Relaxed crystal structures

La2NiSi (Pmc21), relaxed in r2SCAN:
{"group": "Pmc2_1", "cell": {"a": 4.233, "b": 5.45, "c": 8.384}, "sites": [["La", "2a", 0, 0.8006, 0.179], ["La", "2b", 0.5, 0.6869, 0.8313], ["Ni", "2a", 0, 0.332, 0.0375], ["Si", "2b", 0.5, 0.1851, 0.9836]]}

La5Ni2Si3 (P63/m), relaxed in r2SCAN:
{"group": "P6_3/m", "cell": {"a": 16.108, "c": 4.422}, "sites": [["La", "6h", 0.1691, 0.1784, 0.25], ["La", "6h", 0.4006, 0.1411, 0.25], ["La", "6h", 0.4548, 0.3884, 0.25], ["La", "2d", "2/3", "1/3", 0.25], ["Ni", "6h", 0.4982, 0.2818, 0.75], ["Ni", "2b", 0, 0, 0], ["Si", "6h", 0.3286, 0.2358, 0.75], ["Si", "6h", 0.5532, 0.1692, 0.75]]}

La5Ni2Si3 (P21/m), relaxed in r2SCAN:
{"group": "P2_1/m", "cell": {"a": 16.06, "b": 4.393, "c": 16.083, "beta": 119.42}, "sites": [["La", "2e", 0.0071, 0.25, 0.3389], ["La", "2e", 0.1767, 0.25, 0.6903], ["La", "2e", 0.4066, 0.25, 0.6397], ["La", "2e", 0.4574, 0.25, 0.8864], ["La", "2e", 0.6145, 0.25, 0.5657], ["La", "2e", 0.671, 0.25, 0.8353], ["La", "2e", 0.7389, 0.25, 0.1009], ["La", "2e", 0.8224, 0.25, 0.4824], ["La", "2e", 0.8628, 0.25, 0.7589], ["La", "2e", 0.9328, 0.25, 0.0459], ["Ni", "2e", 0.0279, 0.25, 0.5253], ["Ni", "2e", 0.2131, 0.25, 0.9963], ["Ni", "2e", 0.276, 0.25, 0.2834], ["Ni", "2e", 0.4964, 0.25, 0.2161], ["Si", "2e", 0.0916, 0.25, 0.8274], ["Si", "2e", 0.1655, 0.25, 0.1155], ["Si", "2e", 0.2302, 0.25, 0.4079], ["Si", "2e", 0.381, 0.25, 0.0509], ["Si", "2e", 0.4406, 0.25, 0.329], ["Si", "2e", 0.6658, 0.25, 0.2658]]}

Ac2NiSi (Amm2), relaxed in r2SCAN:
{"group": "Amm2", "cell": {"a": 4.339, "b": 4.689, "c": 10.6}, "sites": [["Ac", "2a", 0, 0, 0.14], ["Ac", "2b", 0.5, 0, 0.8444], ["Ni", "2a", 0, 0, 0.4476], ["Si", "2b", 0.5, 0, 0.5386]]}

La2NiSi (P21/m), relaxed in r2SCAN:
{"group": "P2_1/m", "cell": {"a": 16.056, "b": 4.399, "c": 15.982, "beta": 120.83}, "sites": [["La", "2e", 0.0091, 0.25, 0.3428], ["La", "2e", 0.1775, 0.25, 0.6993], ["La", "2e", 0.3997, 0.25, 0.634], ["La", "2e", 0.4469, 0.25, 0.8766], ["La", "2e", 0.6141, 0.25, 0.5661], ["La", "2e", 0.6681, 0.25, 0.8334], ["La", "2e", 0.7367, 0.25, 0.096], ["La", "2e", 0.8115, 0.25, 0.4651], ["La", "2e", 0.8622, 0.25, 0.7557], ["La", "2e", 0.934, 0.25, 0.0449], ["Ni", "2e", 0.0274, 0.25, 0.5288], ["Ni", "2e", 0.2191, 0.25, 1.0007], ["Ni", "2e", 0.2803, 0.25, 0.2888], ["Ni", "2e", 0.506, 0.25, 0.225], ["Si", "2e", 0.0902, 0.25, 0.8308], ["Si", "2e", 0.1686, 0.25, 0.1182], ["Si", "2e", 0.2323, 0.25, 0.4119], ["Si", "2e", 0.3895, 0.25, 0.0575], ["Si", "2e", 0.4463, 0.25, 0.3339], ["Ni", "2e", 0.6785, 0.25, 0.2641]]}

La5Ni2Si3 (Pm), relaxed in r2SCAN:
{"group": "Pm", "cell": {"a": 16.031, "b": 4.355, "c": 16.138, "beta": 118.88}, "sites": [["La", "1a", 0, 0, 0], ["La", "1a", 0.029, 0, 0.6773], ["La", "1a", 0.1032, 0, 0.4858], ["La", "1a", 0.1641, 0, 0.2802], ["La", "1a", 0.3114, 0, 0.752], ["La", "1a", 0.3722, 0, 0.5584], ["La", "1a", 0.6005, 0, 0.8283], ["La", "1a", 0.7519, 0, 0.6296], ["La", "1a", 0.8395, 0, 0.4277], ["La", "1a", 0.9136, 0, 0.2139], ["La", "1b", 0.1826, 0.5, 0.0923], ["La", "1b", 0.2177, 0.5, 0.8937], ["La", "1b", 0.3846, 0.5, 0.365], ["La", "1b", 0.4419, 0.5, 0.1503], ["La", "1b", 0.5101, 0.5, 0.9553], ["La", "1b", 0.5843, 0.5, 0.6434], ["La", "1b", 0.6313, 0.5, 0.409], ["La", "1b", 0.7064, 0.5, 0.1977], ["La", "1b", 0.7914, 0.5, 0.989], ["La", "1b", 0.9367, 0.5, 0.8023], ["Ni", "1a", 0.1023, 0, 0.9059], ["Ni", "1a", 0.2714, 0, 0.0393], ["Ni", "1a", 0.4946, 0, 0.3177], ["Ni", "1a", 0.5553, 0, 0.0927], ["Ni", "1b", 0.057, 0.5, 0.3161], ["Ni", "1b", 0.2723, 0.5, 0.6036], ["Ni", "1b", 0.7456, 0.5, 0.7892], ["Ni", "1b", 0.9853, 0.5, 0.5333], ["Si", "1a", 0.331, 0, 0.207], ["Si", "1a", 0.385, 0, 0.9848], ["Si", "1a", 0.5363, 0, 0.484], ["Si", "1a", 0.6056, 0, 0.2584], ["Si", "1a", 0.6809, 0, 0.0465], ["Si", "1a", 0.7966, 0, 0.8373], ["Si", "1b", 0.0129, 0.5, 0.1473], ["Si", "1b", 0.1522, 0.5, 0.6487], ["Si", "1b", 0.2202, 0.5, 0.4383], ["Si", "1b", 0.4389, 0.5, 0.7256], ["Si", "1b", 0.8629, 0.5, 0.5809], ["Si", "1b", 0.9406, 0.5, 0.3677]]}

La5Ni2Si3 (Cmcm), relaxed in r2SCAN:
{"group": "Cmcm", "cell": {"a": 4.381, "b": 10.819, "c": 20.837}, "sites": [["La", "4c", 0, 0.1283, 0.25], ["La", "8f", 0, 0.8497, 0.1483], ["La", "8f", 0, 0.1391, 0.0572], ["Si", "4c", 0, 0.4276, 0.25], ["Ni", "8f", 0, 0.5355, 0.1493], ["Si", "8f", 0, 0.4346, 0.0477]]}

La2NiSi (P21/m), relaxed in r2SCAN:
{"group": "P2_1/m", "cell": {"a": 9.585, "b": 4.302, "c": 5.268, "beta": 117.31}, "sites": [["La", "2e", 0.0578, 0.25, 0.2857], ["La", "2e", 0.5981, 0.25, 0.3311], ["Ni", "2e", 0.7134, 0.25, 0.8845], ["Si", "2e", 0.2413, 0.25, 0.9448]]}

La3Ni2Si2 (Immm), relaxed in r2SCAN:
{"group": "Immm", "cell": {"a": 4.202, "b": 4.391, "c": 17.528}, "sites": [["La", "2a", 0, 0, 0], ["La", "4j", 0.5, 0, 0.1793], ["Ni", "4i", 0, 0, 0.4307], ["Si", "4j", 0.5, 0, 0.3681]]}

La2NiSi (Pmmn), relaxed in r2SCAN:
{"group": "Pmmn", "origin": 1, "cell": {"a": 4.3, "b": 4.713, "c": 9.519}, "sites": [["La", "2b", 0, 0.5, 0.3785], ["La", "2a", 0, 0, 0.9224], ["Ni", "2a", 0, 0, 0.1952], ["Si", "2b", 0, 0.5, 0.7125]]}
